Relaxed structures from a DFT study of interstitial B at the perfect 60° dislocation in Si (Fd-3m)

They can include metastable forms and reference structures, such as a clean host or a free molecule. Learned potentials proposed many of the starting structures, and made any amorphous part.

The defect in the dipole's cell (BSi576, charge -1), relaxed in r2SCAN:
577
Lattice="18.2425 -18.9558 -1.0481 21.6862 18.9558 0.6063 0 0 15.3992" pbc="T T T"
Si 23.851 -0.399 -0.18
Si 26 0.451 -0.152
Si 17.609 -2.757 -0.067
B 30.028 -2.101 -0.074
Si 19.834 -16.199 0.006
Si 22.115 -15.405 0.018
Si 20.032 -6.718 0.045
Si 22.238 -5.923 0.043
Si 15.464 -3.596 0.001
Si 22.06 -3.558 -0.038
Si 28.607 -3.446 0.005
Si 24.258 -2.748 -0.032
Si 15.538 -15.376 0.062
Si 15.66 -13.041 0.13
Si 22.269 -13.039 0.067
Si 24.538 -12.28 0.107
Si 17.86 -12.229 0.084
Si 17.889 -9.876 0.102
Si 24.567 -9.894 0.103
Si 20.096 -9.078 0.077
Si 13.49 -6.838 0.139
Si 26.778 -6.694 0.11
Si 15.629 -5.949 0.081
Si 11.294 -3.183 0.136
Si 13.53 -9.156 0.169
Si 26.813 -9.099 0.161
Si 29.006 -5.815 0.183
Si 11.332 -9.894 0.333
Si 10.895 -0.934 0.326
Si 31.927 -2.353 0.423
Si 9.123 -6.151 0.472
Si 38.825 -0.418 0.515
Si 32.534 -0.1 0.51
Si 6.911 -6.801 0.592
Si 9.141 -3.864 0.58
Si 34.734 0.531 0.555
Si 4.998 -2.747 0.749
Si 35.017 2.841 0.725
Si 30.794 3.824 0.907
Si 33.018 6.755 0.874
Si 5.447 -0.411 0.964
Si 7.718 0.314 1.032
Si 1.17 0.414 0.971
Si 30.802 6.111 0.991
Si 8.407 2.625 1.129
Si 28.598 9.846 1.121
Si 28.687 2.971 1.193
Si 10.845 3.299 1.338
Si 10.842 5.754 1.292
Si 26.478 6.729 1.258
Si 13.083 9.078 1.312
Si 26.415 9.066 1.267
Si 24.308 13.059 1.339
Si 29.171 0.703 1.387
Si 17.676 5.922 1.429
Si 24.307 5.924 1.38
Si 13.093 6.649 1.356
Si 19.89 6.714 1.423
Si 19.837 9.078 1.396
Si 15.339 9.882 1.373
Si 22.051 9.875 1.367
Si 22.099 12.236 1.391
Si 15.388 12.28 1.377
Si 17.667 13.037 1.414
Si 24.468 15.413 1.414
Si 15.621 2.734 1.491
Si 22.316 2.746 1.528
Si 17.829 3.555 1.509
Si 24.47 3.575 1.461
Si 17.854 15.406 1.469
Si 20.14 16.196 1.476
Si 13.972 -0.452 1.671
Si 20.533 -0.406 1.723
Si 16.11 0.395 1.659
Si 22.715 0.403 1.727
Si 27.157 -0.311 1.846
Si 18.776 -15.394 1.947
Si 18.73 -3.564 1.877
Si 14.366 -2.805 1.921
Si 20.908 -2.757 1.866
Si 16.544 -16.222 1.971
Si 18.934 -13.034 2
Si 21.169 -12.238 1.995
Si 21.207 -9.872 2.003
Si 16.79 -9.092 2.033
Si 23.441 -9.087 2.02
Si 16.726 -6.74 2.008
Si 23.388 -6.71 1.983
Si 18.907 -5.924 1.964
Si 25.617 -5.901 2.02
Si 12.358 -3.911 2.04
Si 25.438 -3.524 1.956
Si 27.642 -2.641 2.021
Si 14.585 -12.251 2.067
Si 14.608 -9.918 2.092
Si 27.966 -9.912 2.106
Si 30.21 -6.597 2.13
Si 12.427 -6.194 2.116
Si 32.511 -5.844 2.239
Si 10.23 -9.173 2.296
Si 32.731 -3.456 2.334
Si 10.223 -6.872 2.358
Si 35.058 -2.739 2.38
Si 31.329 0.714 2.375
Si 5.865 -5.973 2.538
Si 8.124 -2.954 2.539
Si 35.593 -0.409 2.479
Si 37.841 0.39 2.48
Si 5.941 -3.645 2.64
Si 33.986 3.637 2.683
Si 10.848 -0.899 2.77
Si 31.78 2.968 2.787
Si 34.065 5.961 2.776
Si 2.209 -0.397 2.898
Si 4.494 0.407 2.934
Si 8.571 -0.671 2.952
Si 4.963 2.745 2.992
Si 29.715 6.814 2.961
Si 29.692 9.117 3.024
Si 7.307 3.469 3.057
Si 7.421 5.861 3.09
Si 27.686 3.621 3.243
Si 27.57 5.966 3.179
Si 9.709 6.609 3.194
Si 11.957 9.921 3.218
Si 25.325 9.897 3.187
Si 25.352 12.232 3.239
Si 12.15 2.632 3.318
Si 14.284 5.889 3.301
Si 16.519 6.705 3.34
Si 23.199 6.723 3.302
Si 16.479 9.087 3.307
Si 23.141 9.076 3.282
Si 18.721 9.869 3.32
Si 18.774 12.238 3.335
Si 21.018 13.032 3.327
Si 25.561 2.786 3.409
Si 14.395 3.505 3.379
Si 21.178 3.559 3.433
Si 21.011 5.918 3.351
Si 21.206 15.393 3.391
Si 23.448 16.222 3.366
Si 12.686 0.312 3.498
Si 18.992 2.757 3.455
Si 17.217 -0.414 3.627
Si 19.381 0.409 3.621
Si 23.886 -0.396 3.696
Si 26.046 0.477 3.739
Si 15.474 -3.596 3.848
Si 22.058 -3.557 3.82
Si 11.216 -3.001 3.847
Si 17.617 -2.76 3.792
Si 24.26 -2.746 3.849
Si 19.841 -16.192 3.863
Si 15.49 -15.423 3.907
Si 22.119 -15.39 3.871
Si 22.277 -13.024 3.918
Si 17.845 -12.248 3.935
Si 20.091 -9.084 3.927
Si 20.031 -6.72 3.895
Si 15.63 -5.951 3.938
Si 22.239 -5.923 3.896
Si 15.637 -13.07 3.973
Si 24.548 -12.261 3.956
Si 17.882 -9.888 3.952
Si 24.587 -9.869 3.953
Si 26.842 -9.068 4.013
Si 13.505 -6.87 4.045
Si 26.824 -6.644 3.966
Si 29.078 -5.753 4.032
Si 29.063 -3.309 3.953
Si 13.539 -9.179 4.05
Si 11.334 -9.9 4.192
Si 31.529 -2.626 4.204
Si 9.132 -6.102 4.31
Si 32.168 -0.31 4.284
Si 6.919 -6.764 4.434
Si 9.133 -3.802 4.403
Si 38.858 -0.425 4.39
Si 34.484 0.419 4.364
Si 5.023 -2.75 4.614
Si 34.952 2.751 4.572
Si 33.017 6.75 4.735
Si 1.173 0.42 4.828
Si 30.811 3.798 4.779
Si 5.548 -0.424 4.855
Si 30.802 6.092 4.857
Si 7.89 0.291 4.97
Si 8.44 2.629 4.99
Si 28.598 9.883 4.969
Si 10.849 5.758 5.147
Si 26.443 6.812 5.073
Si 26.402 9.131 5.092
Si 10.86 3.307 5.197
Si 24.299 5.938 5.225
Si 13.098 6.65 5.208
Si 13.085 9.077 5.162
Si 19.837 9.078 5.245
Si 15.342 9.881 5.223
Si 22.052 9.877 5.215
Si 22.101 12.238 5.242
Si 15.385 12.278 5.223
Si 24.314 13.054 5.188
Si 15.61 2.736 5.337
Si 28.724 2.953 5.253
Si 24.452 3.587 5.319
Si 17.672 5.921 5.279
Si 19.888 6.712 5.273
Si 17.67 13.029 5.266
Si 17.881 15.393 5.338
Si 24.483 15.411 5.272
Si 20.156 16.191 5.337
Si 22.301 2.757 5.374
Si 17.825 3.552 5.359
Si 13.839 -0.494 5.493
Si 16.005 0.387 5.494
Si 20.533 -0.405 5.564
Si 22.695 0.414 5.563
Si 18.734 -3.567 5.733
Si 20.91 -2.755 5.722
Si 27.241 -0.315 5.71
Si 16.527 -16.226 5.818
Si 18.767 -15.399 5.797
Si 21.168 -12.237 5.846
Si 23.402 -6.7 5.832
Si 18.914 -5.926 5.815
Si 12.282 -3.737 5.802
Si 25.521 -3.502 5.785
Si 14.363 -2.805 5.757
Si 27.777 -2.635 5.845
Si 18.93 -13.038 5.851
Si 14.596 -12.272 5.921
Si 21.211 -9.868 5.854
Si 16.794 -9.093 5.884
Si 23.449 -9.079 5.87
Si 16.734 -6.738 5.859
Si 12.379 -6.062 5.932
Si 25.637 -5.884 5.87
Si 14.624 -9.947 5.952
Si 27.972 -9.906 5.958
Si 30.223 -6.599 5.987
Si 10.234 -9.144 6.139
Si 32.516 -5.858 6.099
Si 32.643 -3.47 6.144
Si 10.215 -6.842 6.199
Si 35.002 -2.747 6.2
Si 35.511 -0.415 6.283
Si 37.79 0.389 6.304
Si 31.397 0.661 6.255
Si 5.882 -5.961 6.396
Si 8.19 -2.95 6.412
Si 29.11 0.88 6.399
Si 5.989 -3.632 6.504
Si 34.009 3.63 6.537
Si 31.821 2.949 6.641
Si 34.075 5.956 6.628
Si 2.198 -0.4 6.737
Si 4.46 0.417 6.748
Si 4.964 2.75 6.835
Si 29.707 6.851 6.804
Si 8.778 -0.726 6.909
Si 7.309 3.485 6.898
Si 7.422 5.873 6.935
Si 29.696 9.149 6.866
Si 27.504 6.159 7.016
Si 9.71 6.616 7.043
Si 25.328 9.904 7.046
Si 27.583 3.875 7.061
Si 23.143 9.083 7.133
Si 11.96 9.921 7.069
Si 25.364 12.24 7.092
Si 12.154 2.602 7.177
Si 25.561 2.799 7.248
Si 14.393 3.495 7.234
Si 14.283 5.882 7.155
Si 21.013 5.921 7.202
Si 16.516 6.703 7.192
Si 23.2 6.73 7.155
Si 16.477 9.085 7.159
Si 18.72 9.865 7.173
Si 18.77 12.233 7.189
Si 21.015 13.026 7.18
Si 23.441 16.216 7.216
Si 18.991 2.76 7.306
Si 21.178 3.561 7.289
Si 21.204 15.385 7.25
Si 17.211 -0.408 7.445
Si 12.752 0.287 7.423
Si 23.821 -0.391 7.525
Si 19.387 0.412 7.459
Si 25.962 0.454 7.539
Si 17.595 -2.753 7.629
Si 19.836 -16.2 7.711
Si 22.12 -15.399 7.721
Si 20.036 -6.717 7.745
Si 22.245 -5.918 7.743
Si 15.453 -3.593 7.699
Si 22.087 -3.552 7.658
Si 24.299 -2.731 7.675
Si 15.491 -15.429 7.766
Si 15.638 -13.078 7.832
Si 22.278 -13.03 7.768
Si 24.55 -12.264 7.808
Si 17.843 -12.247 7.785
Si 17.884 -9.888 7.802
Si 24.59 -9.868 7.804
Si 20.093 -9.081 7.777
Si 13.49 -6.832 7.838
Si 26.833 -6.636 7.818
Si 15.627 -5.945 7.781
Si 29.083 -3.291 7.839
Si 11.296 -3.178 7.836
Si 13.533 -9.149 7.868
Si 26.845 -9.063 7.864
Si 29.088 -5.743 7.887
Si 11.335 -9.879 8.034
Si 10.897 -0.929 8.027
Si 31.537 -2.618 8.068
Si 9.124 -6.141 8.175
Si 38.821 -0.423 8.228
Si 32.238 -0.311 8.182
Si 34.519 0.404 8.233
Si 6.911 -6.785 8.293
Si 9.142 -3.856 8.281
Si 34.958 2.74 8.43
Si 5.006 -2.75 8.45
Si 30.796 3.845 8.592
Si 33.022 6.772 8.573
Si 5.455 -0.414 8.665
Si 7.724 0.313 8.732
Si 1.17 0.411 8.678
Si 30.807 6.131 8.69
Si 8.411 2.624 8.829
Si 28.593 9.867 8.827
Si 29.058 0.936 8.853
Si 28.626 3.188 8.986
Si 10.847 3.299 9.038
Si 10.844 5.754 8.992
Si 26.426 6.837 8.978
Si 13.084 9.076 9.015
Si 26.389 9.145 8.971
Si 24.312 13.05 9.04
Si 17.675 5.927 9.13
Si 24.294 5.936 9.079
Si 13.095 6.648 9.057
Si 19.891 6.715 9.125
Si 19.838 9.078 9.097
Si 15.341 9.88 9.079
Si 22.053 9.874 9.069
Si 22.1 12.232 9.092
Si 15.384 12.276 9.086
Si 17.664 13.031 9.119
Si 24.479 15.404 9.114
Si 15.622 2.736 9.192
Si 22.309 2.756 9.229
Si 17.829 3.56 9.211
Si 24.461 3.584 9.172
Si 17.833 15.399 9.178
Si 20.128 16.192 9.182
Si 13.972 -0.449 9.372
Si 20.541 -0.397 9.428
Si 16.109 0.399 9.363
Si 22.725 0.419 9.447
Si 20.893 -2.751 9.542
Si 27.201 -0.268 9.486
Si 18.765 -15.397 9.645
Si 18.72 -3.563 9.562
Si 25.521 -3.484 9.632
Si 14.364 -2.801 9.622
Si 16.527 -16.231 9.672
Si 18.931 -13.036 9.699
Si 21.169 -12.234 9.693
Si 21.213 -9.866 9.701
Si 16.785 -9.095 9.731
Si 23.45 -9.073 9.718
Si 16.723 -6.742 9.705
Si 23.406 -6.693 9.679
Si 18.904 -5.923 9.659
Si 25.639 -5.87 9.715
Si 12.358 -3.906 9.741
Si 27.769 -2.591 9.701
Si 14.573 -12.259 9.762
Si 14.604 -9.924 9.79
Si 27.97 -9.911 9.808
Si 30.216 -6.6 9.844
Si 12.43 -6.187 9.816
Si 10.234 -9.159 9.997
Si 32.506 -5.852 9.961
Si 32.613 -3.461 10.023
Si 31.171 0.73 9.994
Si 10.227 -6.86 10.06
Si 34.982 -2.745 10.064
Si 5.866 -5.971 10.245
Si 8.128 -2.953 10.243
Si 35.506 -0.416 10.161
Si 37.782 0.386 10.165
Si 5.945 -3.644 10.345
Si 33.958 3.62 10.364
Si 10.85 -0.898 10.472
Si 31.753 2.953 10.468
Si 34.055 5.947 10.467
Si 2.22 -0.403 10.595
Si 4.501 0.405 10.632
Si 8.574 -0.67 10.654
Si 4.968 2.744 10.69
Si 29.713 6.839 10.659
Si 29.698 9.136 10.722
Si 7.31 3.469 10.755
Si 7.424 5.862 10.788
Si 27.532 6.096 10.876
Si 9.71 6.609 10.893
Si 11.957 9.919 10.921
Si 25.319 9.91 10.918
Si 12.152 2.633 11.019
Si 27.667 3.803 11.012
Si 14.286 5.889 11.003
Si 16.519 6.708 11.045
Si 23.198 6.723 11.011
Si 16.478 9.091 11.015
Si 23.14 9.076 10.988
Si 18.722 9.867 11.024
Si 18.772 12.236 11.04
Si 25.35 12.24 10.954
Si 21.019 13.028 11.029
Si 25.596 2.821 11.1
Si 14.396 3.505 11.081
Si 21.178 3.561 11.139
Si 21.01 5.919 11.056
Si 21.212 15.388 11.085
Si 23.455 16.214 11.064
Si 12.687 0.312 11.2
Si 18.992 2.758 11.157
Si 17.22 -0.415 11.328
Si 19.384 0.41 11.324
Si 23.967 -0.356 11.396
Si 26.171 0.516 11.448
Si 15.474 -3.6 11.545
Si 22.038 -3.546 11.476
Si 17.617 -2.761 11.487
Si 24.225 -2.724 11.477
Si 19.84 -16.194 11.554
Si 15.468 -15.426 11.603
Si 22.118 -15.392 11.565
Si 22.275 -13.026 11.614
Si 17.838 -12.25 11.631
Si 17.879 -9.889 11.648
Si 20.088 -9.083 11.623
Si 20.03 -6.718 11.587
Si 15.627 -5.956 11.636
Si 22.237 -5.915 11.584
Si 11.218 -3 11.552
Si 15.629 -13.073 11.668
Si 24.546 -12.263 11.653
Si 24.584 -9.871 11.651
Si 13.528 -9.191 11.747
Si 26.839 -9.07 11.71
Si 13.502 -6.879 11.743
Si 26.816 -6.647 11.664
Si 29.063 -5.745 11.735
Si 29.005 -3.3 11.712
Si 11.323 -9.925 11.886
Si 31.473 -2.59 11.941
Si 9.133 -6.101 12.013
Si 32.041 -0.25 11.971
Si 34.405 0.43 12.048
Si 6.921 -6.767 12.139
Si 9.136 -3.802 12.108
Si 38.844 -0.424 12.061
Si 5.024 -2.751 12.317
Si 34.922 2.752 12.263
Si 30.669 3.72 12.432
Si 32.988 6.72 12.422
Si 1.165 0.419 12.51
Si 30.777 6.025 12.531
Si 5.551 -0.425 12.555
Si 7.892 0.291 12.671
Si 8.441 2.629 12.689
Si 28.658 2.609 12.731
Si 28.6 9.88 12.675
Si 10.849 5.758 12.846
Si 26.45 6.816 12.822
Si 26.404 9.132 12.823
Si 10.861 3.307 12.896
Si 24.307 5.931 12.93
Si 13.098 6.651 12.908
Si 13.085 9.078 12.866
Si 19.837 9.076 12.949
Si 15.338 9.889 12.933
Si 22.052 9.875 12.921
Si 22.102 12.235 12.944
Si 15.378 12.291 12.946
Si 24.315 13.052 12.903
Si 15.611 2.733 13.039
Si 24.462 3.576 13.019
Si 17.673 5.919 12.981
Si 19.889 6.71 12.978
Si 17.666 13.033 12.969
Si 17.868 15.399 13.007
Si 24.485 15.409 12.977
Si 20.149 16.192 13.017
Si 22.309 2.757 13.076
Si 17.826 3.55 13.061
Si 13.84 -0.499 13.193
Si 16.005 0.384 13.194
Si 20.557 -0.403 13.257
Si 22.727 0.416 13.255
Si 18.739 -3.566 13.425
Si 25.339 -3.551 13.409
Si 20.916 -2.754 13.407
Si 16.529 -16.219 13.506
Si 18.767 -15.399 13.488
Si 18.927 -13.039 13.546
Si 21.163 -12.245 13.541
Si 21.199 -9.879 13.549
Si 23.373 -6.725 13.525
Si 18.915 -5.925 13.511
Si 12.285 -3.745 13.504
Si 14.367 -2.81 13.458
Si 27.489 -2.673 13.462
Si 27.362 -0.266 13.46
Si 14.587 -12.273 13.617
Si 14.621 -9.949 13.647
Si 16.792 -9.093 13.581
Si 23.431 -9.099 13.565
Si 16.734 -6.739 13.556
Si 12.377 -6.072 13.632
Si 25.593 -5.915 13.556
Si 27.968 -9.907 13.656
Si 30.206 -6.589 13.69
Si 10.229 -9.165 13.835
Si 32.501 -5.813 13.819
Si 32.703 -3.407 13.833
Si 10.213 -6.859 13.897
Si 35.045 -2.722 13.882
Si 35.522 -0.383 13.95
Si 37.8 0.397 13.979
Si 31.423 0.717 14.023
Si 5.883 -5.965 14.1
Si 8.188 -2.952 14.115
Si 5.987 -3.634 14.207
Si 33.97 3.627 14.226
Si 31.753 2.998 14.313
Si 34.064 5.95 14.317
Si 2.19 -0.396 14.425
Si 4.455 0.418 14.442
Si 4.962 2.75 14.531
Si 29.709 6.807 14.486
Si 8.775 -0.728 14.611
Si 29.45 -0.29 14.644
Si 7.307 3.484 14.595
Si 27.681 3.662 14.62
Si 7.42 5.871 14.633
Si 29.694 9.112 14.561
Si 27.552 5.986 14.693
Si 9.709 6.615 14.741
Si 23.146 9.077 14.837
Si 11.958 9.928 14.768
Si 25.335 9.892 14.772
Si 25.367 12.232 14.808
Si 12.153 2.6 14.877
Si 25.583 2.785 14.948
Si 14.392 3.494 14.934
Si 14.282 5.881 14.855
Si 21.017 5.917 14.906
Si 16.516 6.7 14.892
Si 23.206 6.723 14.857
Si 16.477 9.083 14.859
Si 18.718 9.866 14.873
Si 18.771 12.235 14.887
Si 21.014 13.028 14.877
Si 21.197 15.389 14.936
Si 23.434 16.221 14.909
Si 18.996 2.755 15.006
Si 21.183 3.556 14.989
Si 17.215 -0.412 15.141
Si 12.751 0.284 15.121
Si 19.392 0.406 15.15
